Relaxed surfaces of SeSc3Sb2 (P-3m1)

Miller indices refer to the conventional cell with roughly a = 4.1 Å, c = 9.9 Å. A slab's termination, or an adsorbate's site, needn't be the most stable one. Unless it was free, the lattice is the bulk crystal's, which may come from another functional.

A (01-12) slab (10 Sb, 15 Sc and 5 Se atoms), relaxed in r2SCAN:
30
Lattice="4.0538 0 0 0 12.2163 0 0 0 26.5212" pbc="T T F"
Sb 2.027 1.952 7.349
Sb 2.027 6.173 7.255
Se 2.027 10.226 7.545
Sc 0 4.06 7.604
Sc 0 8.227 7.646
Sc 0 12.174 7.824
Sc 2.027 6.096 10.312
Sc 2.027 1.936 10.4
Sb 0 4.009 10.413
Sb 0 8.192 10.405
Sc 2.027 10.287 10.376
Se 0 0.011 10.462
Sc 0 0.085 13.218
Sb 2.027 6.032 13.239
Se 2.027 2.018 13.261
Sc 0 3.951 13.303
Sc 0 8.126 13.261
Sb 2.027 10.22 13.282
Sb 0 0.026 16.108
Sc 2.027 2.1 16.121
Se 0 4.025 16.059
Sc 2.027 5.965 16.145
Sb 0 8.06 16.116
Sc 2.027 10.156 16.209
Sc 0 4.078 18.697
Sc 0 8.025 18.875
Sc 0 12.192 18.917
Se 2.027 6.026 18.976
Sb 2.027 2.083 19.173
Sb 2.027 10.079 19.266

A (01-13) slab (20 Sb, 30 Sc and 10 Se atoms), relaxed in r2SCAN:
60
Lattice="8.1076 0 0 -2.0269 14.5212 0 0 0 26.9845" pbc="T T F"
Se 6.084 14.202 7.459
Sb 6.08 10.189 7.969
Sb 2.029 10.521 7.951
Sc -0.257 12.309 7.998
Sc 4.314 12.313 7.997
Sc 0.084 8.397 8.776
Sc 3.972 8.393 8.778
Sb 2.025 6.294 8.887
Sb 6.085 6.365 8.91
Sc -0.026 4.515 9.821
Sc 4.081 4.537 9.825
Se 2.04 2.596 9.899
Se 6.068 2.588 9.894
Sc 0.007 0.603 10.067
Sc 4.049 0.823 10.49
Sb 0.05 13.16 10.629
Sb 4.006 13.164 10.628
Sc 6.081 11.032 10.956
Sc 2.029 11.051 11.007
Sb 0.002 9.023 11.505
Sb 4.054 9.022 11.504
Sc 2.028 6.991 11.872
Sc 6.082 6.974 11.872
Se 0.002 5.115 12.391
Se 4.051 5.116 12.398
Sc 2.011 3.177 12.651
Sc 6.096 3.181 12.654
Sb -0.001 1.14 13.034
Sb 4.054 1.175 13.221
Sc 0 13.626 13.492
Sc 4.054 13.626 13.492
Sb 6.08 11.556 13.763
Sb 2.028 11.592 13.95
Sc 0.016 9.555 14.333
Sc 4.039 9.551 14.33
Se 2.024 7.617 14.593
Se 6.083 7.616 14.586
Sc -0.001 5.741 15.112
Sc 4.053 5.758 15.113
Sb 2.025 3.709 15.48
Sb 6.081 3.709 15.481
Sc -0.002 1.681 15.978
Sc 4.053 1.699 16.028
Sb -0.05 14.093 16.356
Sb 4.102 14.089 16.357
Sc 6.086 11.908 16.495
Sc 2.02 12.128 16.918
Se -0.013 10.135 17.086
Se 4.067 10.144 17.09
Sc 2.053 8.216 17.163
Sc 6.054 8.195 17.16
Sb 0.002 6.438 18.098
Sb 4.05 6.367 18.075
Sc 1.943 4.334 18.208
Sc 6.163 4.339 18.207
Sc 2.284 0.422 18.986
Sc 5.82 0.418 18.987
Sb -0.002 2.21 19.034
Sb 4.055 2.543 19.015
Se 2.024 13.05 19.526
